Relaxed crystal structures

Zr5Sn2Si (I4/mcm), relaxed in r2SCAN:
{"group": "I4/mcm", "cell": {"a": 11.175, "c": 5.438}, "sites": [["Zr", "4b", 0, 0.5, 0.25], ["Zr", "16k", 0.0753, 0.2073, 0], ["Sn", "8h", 0.1639, 0.6639, 0], ["Si", "4a", 0, 0, 0.25]]}

Zr6Ga3Si (Amm2), relaxed in r2SCAN:
{"group": "Amm2", "cell": {"a": 3.698, "b": 10.283, "c": 10.331}, "sites": [["Zr", "4d", 0, 0.2519, 0.25], ["Zr", "2b", 0.5, 0, 0.3225], ["Zr", "2b", 0.5, 0, 0.6803], ["Zr", "4e", 0.5, 0.3268, 0.495], ["Ga", "4d", 0, 0.123, 0.4996], ["Ga", "2a", 0, 0, 0.1218], ["Si", "2a", 0, 0, 0.8775]]}

Zr5Ge2Si (I4/mcm), relaxed in r2SCAN:
{"group": "I4/mcm", "cell": {"a": 10.732, "c": 5.38}, "sites": [["Zr", "4b", 0, 0.5, 0.25], ["Zr", "16k", 0.0801, 0.2124, 0], ["Ge", "8h", 0.1609, 0.6609, 0], ["Si", "4a", 0, 0, 0.25]]}

Zr5Si3 (I4/mcm), relaxed in r2SCAN:
{"group": "I4/mcm", "cell": {"a": 10.667, "c": 5.342}, "sites": [["Zr", "4b", 0, 0.5, 0.25], ["Zr", "16k", 0.0809, 0.214, 0], ["Si", "8h", 0.1601, 0.6601, 0], ["Si", "4a", 0, 0, 0.25]]}

Zr6Si2B (P-62m), relaxed in r2SCAN:
{"group": "P-62m", "cell": {"a": 7.339, "c": 3.612}, "sites": [["Zr", "3g", 0.2405, 0, 0.5], ["Zr", "3f", 0.5922, 0, 0], ["Si", "2d", "1/3", "2/3", 0.5], ["B", "1a", 0, 0, 0]]}

Zr6Ge2Si (P-62m), relaxed in r2SCAN:
{"group": "P-62m", "cell": {"a": 7.413, "c": 3.813}, "sites": [["Zr", "3g", 0.253, 0, 0.5], ["Zr", "3f", 0.5973, 0, 0], ["Ge", "2d", "1/3", "2/3", 0.5], ["Si", "1a", 0, 0, 0]]}

Zr18Sn6Si3O (Amm2), no spin, relaxed in r2SCAN:
{"group": "Amm2", "cell": {"a": 11.544, "b": 13.37, "c": 7.771}, "sites": [["Zr", "2a", 0, 0, 0], ["Zr", "2b", 0.5, 0, 0.3613], ["Zr", "4c", 0.1653, 0, 0.3512], ["Zr", "4c", 0.3393, 0, 0.9986], ["Zr", "4d", 0, 0.1214, 0.6355], ["Zr", "4e", 0.5, 0.1965, 0.9468], ["Zr", "8f", 0.1673, 0.1976, 0.9509], ["Zr", "8f", 0.3307, 0.1216, 0.6285], ["Sn", "4d", 0, 0.1723, 0.2455], ["Sn", "8f", 0.3347, 0.1674, 0.2519], ["Si", "2b", 0.5, 0, 0.7476], ["Si", "4c", 0.1709, 0, 0.7715], ["O", "2a", 0, 0, 0.4733]]}

Zr6SiSb2 (Immm), relaxed in r2SCAN:
{"group": "Immm", "cell": {"a": 12.274, "b": 4.025, "c": 15.754}, "sites": [["Zr", "2d", 0.5, 0, 0.5], ["Zr", "4f", 0.333, 0.5, 0], ["Zr", "2b", 0, 0.5, 0.5], ["Zr", "4e", 0.1616, 0, 0], ["Zr", "4i", 0, 0, 0.311], ["Zr", "8m", 0.3518, 0, 0.3268], ["Si", "4i", 0, 0, 0.1324], ["Sb", "8m", 0.3301, 0, 0.1416]]}

Zr6SiSb2 (P-6), relaxed in r2SCAN:
{"group": "P-6", "cell": {"a": 7.563, "c": 3.975}, "sites": [["Zr", "3k", 0.2579, 0.9873, 0.5], ["Zr", "3j", 0.5808, 0.9823, 0], ["Sb", "1a", 0, 0, 0], ["Sb", "1f", "2/3", "1/3", 0.5], ["Si", "1d", "1/3", "2/3", 0.5]]}
